Relaxed surfaces of CoAsO4 (P3121)

Miller indices refer to the conventional cell with roughly a = 5.0 Å, c = 11.3 Å. A slab's termination, or an adsorbate's site, needn't be the most stable one. Unless it was free, the lattice is the bulk crystal's, which may come from another functional.

A (01-12) slab (18 As, 18 Co and 72 O atoms), relaxed in r2SCAN+U with the first 44 atoms held:
108
Lattice="10.2646 0 0 0 14.4126 0 0 0 25.1833" pbc="T T F"
O 1.414 1.97 9.135
O 6.546 1.97 9.135
O 3.764 9.106 9.257
O 8.896 9.106 9.257
O 1.198 11.024 9.925
O 6.33 11.024 9.925
O 3.98 3.748 10.046
O 9.112 3.748 10.046
O 0.783 5.504 10.791
O 5.915 5.504 10.791
Co 1.406 1.502 10.924
Co 6.538 1.502 10.924
As 3.942 8.677 10.884
As 9.075 8.677 10.884
O 3.286 12.944 10.878
O 8.418 12.944 10.878
O 3.152 7.212 11.19
O 8.284 7.212 11.19
As 4.946 4.23 11.34
As 10.078 4.23 11.34
O 0.433 8.457 11.283
O 5.565 8.457 11.283
Co 2.321 11.436 11.34
Co 7.453 11.436 11.34
O 0.433 0.002 11.397
O 5.565 0.002 11.397
O 3.152 1.247 11.49
O 8.284 1.247 11.49
Co 1.406 6.958 11.756
Co 6.538 6.958 11.756
O 3.286 9.928 11.802
O 8.418 9.928 11.802
As 3.942 14.195 11.796
As 9.075 14.195 11.796
O 0.783 2.956 11.889
O 5.915 2.956 11.889
O 3.98 4.712 12.634
O 9.112 4.712 12.634
O 1.198 11.847 12.756
O 6.33 11.847 12.756
O 3.764 13.766 13.423
O 8.896 13.766 13.423
O 1.414 6.489 13.545
O 6.546 6.489 13.545
O 1.255 0.97 6.487
O 6.378 0.974 6.487
O 0.483 7.33 6.668
O 5.616 7.328 6.669
O 3.078 2.998 7.224
O 8.21 2.995 7.224
O 0.703 10.233 7.357
O 5.833 10.233 7.357
As 2.16 1.623 7.649
As 7.289 1.622 7.648
O 2.821 5.875 7.706
O 7.954 5.873 7.706
O 0.37 4.754 7.838
O 5.502 4.753 7.839
As 1.179 6.227 7.803
As 6.313 6.225 7.804
O 2.972 11.759 7.856
O 8.102 11.757 7.853
Co 5.114 8.62 7.983
Co 10.246 8.622 7.983
Co 3.944 13.299 7.959
Co 9.076 13.296 7.957
O 0.574 12.918 8.051
O 5.705 12.918 8.051
O 3.438 0.515 8.194
O 8.565 0.51 8.189
Co 3.743 4.309 8.295
Co 8.876 4.306 8.294
As 1.367 11.442 8.299
As 6.498 11.442 8.299
O 0.915 7.348 9.067
O 6.048 7.347 9.067
O 0.916 1.11 13.613
O 6.049 1.11 13.613
Co 3.747 4.148 14.386
Co 8.879 4.149 14.386
As 1.366 11.425 14.38
As 6.498 11.426 14.38
O 3.448 7.935 14.482
O 8.577 7.937 14.486
O 0.574 9.949 14.626
O 5.706 9.949 14.627
Co 3.943 9.568 14.718
Co 9.075 9.569 14.719
Co 5.116 14.247 14.697
Co 10.248 14.246 14.697
O 0.373 3.703 14.845
O 5.506 3.703 14.845
O 2.971 11.108 14.822
O 8.103 11.109 14.822
As 1.183 2.23 14.876
As 6.315 2.23 14.876
O 2.825 2.58 14.972
O 7.957 2.581 14.973
As 2.164 6.835 15.029
As 7.295 6.834 15.03
O 0.702 12.632 15.324
O 5.833 12.633 15.324
O 3.076 5.455 15.454
O 8.208 5.455 15.455
O 0.488 1.126 16.011
O 5.619 1.126 16.011
O 1.263 7.493 16.191
O 6.391 7.489 16.192

A (01-12) slab (18 As, 18 Co and 72 O atoms), relaxed in r2SCAN+U with the first 32 atoms held:
108
Lattice="10.2646 0 0 0 14.4126 0 0 0 25.1833" pbc="T T F"
O 1.255 0.97 6.49
O 6.378 0.974 6.489
O 0.483 7.33 6.67
O 5.616 7.328 6.671
O 3.078 2.998 7.226
O 8.21 2.995 7.226
O 0.703 10.233 7.359
O 5.833 10.233 7.36
As 7.289 1.622 7.65
As 2.16 1.623 7.651
O 2.821 5.875 7.708
O 7.954 5.873 7.708
O 0.37 4.754 7.84
O 5.502 4.753 7.841
As 1.179 6.227 7.805
As 6.313 6.225 7.806
O 2.972 11.759 7.858
O 8.102 11.757 7.855
Co 5.114 8.62 7.985
Co 10.246 8.622 7.985
Co 3.944 13.299 7.961
Co 9.076 13.296 7.959
O 0.574 12.918 8.053
O 5.705 12.918 8.053
O 3.438 0.515 8.196
O 8.565 0.51 8.191
Co 3.743 4.309 8.297
Co 8.876 4.306 8.296
As 1.367 11.442 8.301
As 6.498 11.442 8.301
O 0.915 7.348 9.069
O 6.048 7.347 9.069
O 1.409 2.05 9.118
O 6.543 2.049 9.119
O 3.902 9.095 9.348
O 9.034 9.095 9.348
O 1.281 10.947 9.918
O 6.413 10.947 9.919
O 3.676 3.928 10.081
O 8.811 3.927 10.081
O 3.473 12.902 10.778
O 8.608 12.901 10.78
Co 1.459 1.606 10.9
Co 6.593 1.603 10.902
O 0.546 5.501 10.98
O 5.675 5.501 10.981
As 3.976 8.573 10.959
As 9.108 8.571 10.96
O 0.502 14.4 11.008
O 5.632 14.401 11.006
O 3.07 7.198 11.231
O 8.203 7.196 11.231
Co 2.45 11.466 11.241
Co 7.583 11.466 11.241
O 3.241 1.243 11.276
O 8.376 1.241 11.275
As 4.671 4.211 11.409
As 9.805 4.212 11.41
O 0.371 8.443 11.643
O 5.503 8.444 11.642
As 4.091 14.253 11.634
As 9.226 14.252 11.636
O 0.54 2.915 11.798
O 5.672 2.915 11.794
O 3.366 9.91 11.924
O 8.498 9.91 11.924
Co 1.358 6.815 11.959
Co 6.49 6.815 11.957
O 1.428 12.093 12.636
O 6.559 12.094 12.636
O 3.642 4.501 12.701
O 8.774 4.503 12.7
O 4.047 13.919 13.297
O 9.181 13.92 13.299
O 1.324 1.093 13.505
O 6.455 1.092 13.501
O 1.389 6.547 13.717
O 6.521 6.55 13.716
Co 4.103 9.609 13.839
Co 9.234 9.61 13.84
O 3.57 7.988 14.221
O 8.703 7.988 14.223
As 1.599 11.479 14.223
As 6.73 11.479 14.222
O 0.675 10.072 14.283
O 5.809 10.07 14.28
Co 0.289 14.23 14.507
Co 5.42 14.23 14.505
O 0.499 3.705 14.626
O 5.632 3.705 14.621
Co 3.85 4.19 14.551
Co 8.984 4.191 14.55
O 3.172 11.071 14.61
O 8.303 11.074 14.609
As 1.327 2.24 14.802
As 6.459 2.239 14.797
As 2.375 7.023 15.063
As 7.507 7.024 15.063
O 2.909 2.673 15.164
O 8.041 2.672 15.157
O 1.047 12.718 15.223
O 6.175 12.717 15.223
O 3.268 5.628 15.481
O 8.399 5.627 15.479
O 0.495 1.176 15.844
O 5.626 1.177 15.84
O 1.6 7.771 16.253
O 6.731 7.769 16.253

A (01-12) slab with H added as an adsorbate (18 As, 18 Co, 1 H and 72 O atoms, net moment 0.1 μB), relaxed in r2SCAN+U with the first 32 atoms held:
109
Lattice="10.2646 0 0 0 14.4126 0 0 0 25.1833" pbc="T T F"
O 1.255 0.97 6.49
O 6.378 0.974 6.489
O 0.483 7.33 6.67
O 5.616 7.328 6.671
O 3.078 2.998 7.226
O 8.21 2.995 7.226
O 0.703 10.233 7.359
O 5.833 10.233 7.36
As 7.289 1.622 7.65
As 2.16 1.623 7.651
O 2.821 5.875 7.708
O 7.954 5.873 7.708
O 0.37 4.754 7.84
O 5.502 4.753 7.841
As 1.179 6.227 7.805
As 6.313 6.225 7.806
O 2.972 11.759 7.858
O 8.102 11.757 7.855
Co 5.114 8.62 7.985
Co 10.246 8.622 7.985
Co 3.944 13.299 7.961
Co 9.076 13.296 7.959
O 0.574 12.918 8.053
O 5.705 12.918 8.053
O 3.438 0.515 8.196
O 8.565 0.51 8.191
Co 3.743 4.309 8.297
Co 8.876 4.306 8.296
As 1.367 11.442 8.301
As 6.498 11.442 8.301
O 0.915 7.348 9.069
O 6.048 7.347 9.069
O 1.336 2.052 9.091
O 6.553 2.071 9.119
O 3.913 9.089 9.366
O 9.025 9.068 9.356
O 1.274 10.943 9.9
O 6.416 10.952 9.906
O 3.714 3.857 10.078
O 8.897 3.874 10.076
O 8.655 12.936 10.687
O 3.457 12.959 10.739
Co 1.539 1.618 10.827
Co 6.66 1.536 10.883
O 0.613 5.469 10.976
O 5.661 5.48 10.976
As 3.995 8.58 10.978
As 9.099 8.554 10.965
O 0.617 14.4 11.003
O 5.649 14.407 11.013
O 8.461 1.266 11.241
O 3.113 7.175 11.224
O 8.222 7.151 11.226
Co 2.433 11.475 11.282
Co 7.608 11.472 11.252
O 3.282 1.276 11.355
As 4.723 4.134 11.402
As 9.892 4.169 11.396
As 9.297 14.249 11.528
O 5.525 8.411 11.649
As 4.097 14.238 11.628
O 0.358 8.397 11.663
O 0.603 2.877 11.845
O 5.793 2.899 11.784
Co 1.399 6.837 11.912
Co 6.5 6.795 11.916
O 3.392 9.883 11.97
O 8.515 9.869 11.951
O 3.701 4.343 12.72
O 8.827 4.486 12.672
O 1.404 12.122 12.74
O 6.608 12.138 12.692
O 9.247 13.935 13.222
O 4.091 13.898 13.301
O 6.542 1.026 13.517
O 1.398 1.053 13.615
O 1.545 6.401 13.658
O 6.612 6.427 13.68
Co 9.245 9.576 13.838
Co 4.115 9.605 13.855
As 6.758 11.458 14.233
O 8.723 7.95 14.26
O 3.603 7.98 14.268
O 0.674 10.031 14.349
O 5.826 10.052 14.275
As 1.596 11.439 14.27
Co 0.321 14.121 14.42
Co 8.874 4.228 14.479
Co 5.473 14.155 14.489
Co 3.972 4.165 14.574
O 8.324 11.026 14.642
As 1.349 2.326 14.745
O 5.74 3.617 14.678
O 0.451 3.718 14.651
O 3.162 11.035 14.684
As 6.548 2.139 14.83
As 2.425 6.949 15.03
As 7.498 6.994 15.046
O 8.156 2.569 15.17
O 2.897 2.685 15.227
O 1.034 12.701 15.289
O 6.21 12.672 15.279
O 3.404 5.598 15.475
O 8.389 5.586 15.529
O 5.708 1.086 15.868
O 0.392 1.227 15.858
H 9.81 1.658 16.094
O 1.579 7.595 16.232
O 6.675 7.708 16.225

A (01-12) slab with H added as an adsorbate (18 As, 18 Co, 1 H and 72 O atoms, net moment 1 μB), relaxed in r2SCAN+U with the first 32 atoms held:
109
Lattice="10.2646 0 0 0 14.4126 0 0 0 25.1833" pbc="T T F"
O 1.255 0.97 6.49
O 6.378 0.974 6.489
O 0.483 7.33 6.67
O 5.616 7.328 6.671
O 3.078 2.998 7.226
O 8.21 2.995 7.226
O 0.703 10.233 7.359
O 5.833 10.233 7.36
As 7.289 1.622 7.65
As 2.16 1.623 7.651
O 2.821 5.875 7.708
O 7.954 5.873 7.708
O 0.37 4.754 7.84
O 5.502 4.753 7.841
As 1.179 6.227 7.805
As 6.313 6.225 7.806
O 2.972 11.759 7.858
O 8.102 11.757 7.855
Co 5.114 8.62 7.985
Co 10.246 8.622 7.985
Co 3.944 13.299 7.961
Co 9.076 13.296 7.959
O 0.574 12.918 8.053
O 5.705 12.918 8.053
O 3.438 0.515 8.196
O 8.565 0.51 8.191
Co 3.743 4.309 8.297
Co 8.876 4.306 8.296
As 1.367 11.442 8.301
As 6.498 11.442 8.301
O 0.915 7.348 9.069
O 6.048 7.347 9.069
O 1.347 2.02 9.103
O 6.568 2.054 9.127
O 3.903 9.106 9.344
O 9.023 9.086 9.337
O 6.417 10.945 9.918
O 1.29 10.96 9.927
O 3.689 3.913 10.08
O 8.856 3.935 10.088
O 8.678 12.866 10.654
O 3.485 12.905 10.814
Co 6.683 1.542 10.919
Co 1.479 1.573 10.869
O 0.624 5.508 10.95
As 9.105 8.548 10.941
O 5.699 5.49 10.953
As 3.991 8.595 10.957
O 0.601 14.342 11.003
O 5.646 14.395 10.978
O 8.469 1.179 11.182
O 3.099 7.209 11.227
O 8.208 7.167 11.21
Co 7.65 11.458 11.183
O 3.267 1.242 11.292
Co 2.426 11.49 11.282
As 4.721 4.176 11.385
As 9.89 4.218 11.381
O 0.366 8.419 11.63
O 5.522 8.452 11.628
As 9.294 14.176 11.596
As 4.12 14.257 11.647
O 5.747 2.9 11.747
O 0.597 2.92 11.798
Co 6.486 6.811 11.932
O 3.386 9.93 11.925
O 8.514 9.885 11.911
Co 1.393 6.829 11.951
O 6.673 12.099 12.609
O 3.723 4.452 12.705
O 8.88 4.554 12.688
O 1.503 12.123 12.738
O 9.183 13.792 13.212
O 4.134 13.939 13.318
O 6.583 1.096 13.449
O 1.389 1.164 13.564
O 1.49 6.524 13.709
O 6.551 6.521 13.694
Co 9.313 9.548 13.796
Co 4.162 9.627 13.823
O 8.751 7.934 14.218
O 3.663 7.984 14.188
O 0.769 9.957 14.179
O 5.874 10.082 14.233
As 6.845 11.458 14.182
As 1.625 11.418 14.31
Co 0.407 14.121 14.416
Co 9 4.255 14.505
Co 5.565 14.205 14.455
O 5.787 3.684 14.616
Co 4.017 4.226 14.555
O 8.392 10.994 14.602
O 0.542 3.761 14.7
O 3.208 11.008 14.68
As 6.605 2.213 14.768
As 1.437 2.344 14.755
As 2.477 7.03 15.038
As 7.516 7.025 15.043
O 8.2 2.632 15.129
O 3.004 2.737 15.175
O 6.319 12.708 15.19
O 0.991 12.554 15.344
O 3.401 5.646 15.463
O 8.371 5.604 15.51
O 5.785 1.143 15.808
O 0.683 1.286 15.991
O 1.706 7.745 16.25
O 6.731 7.774 16.225
H 10.214 1.729 16.444
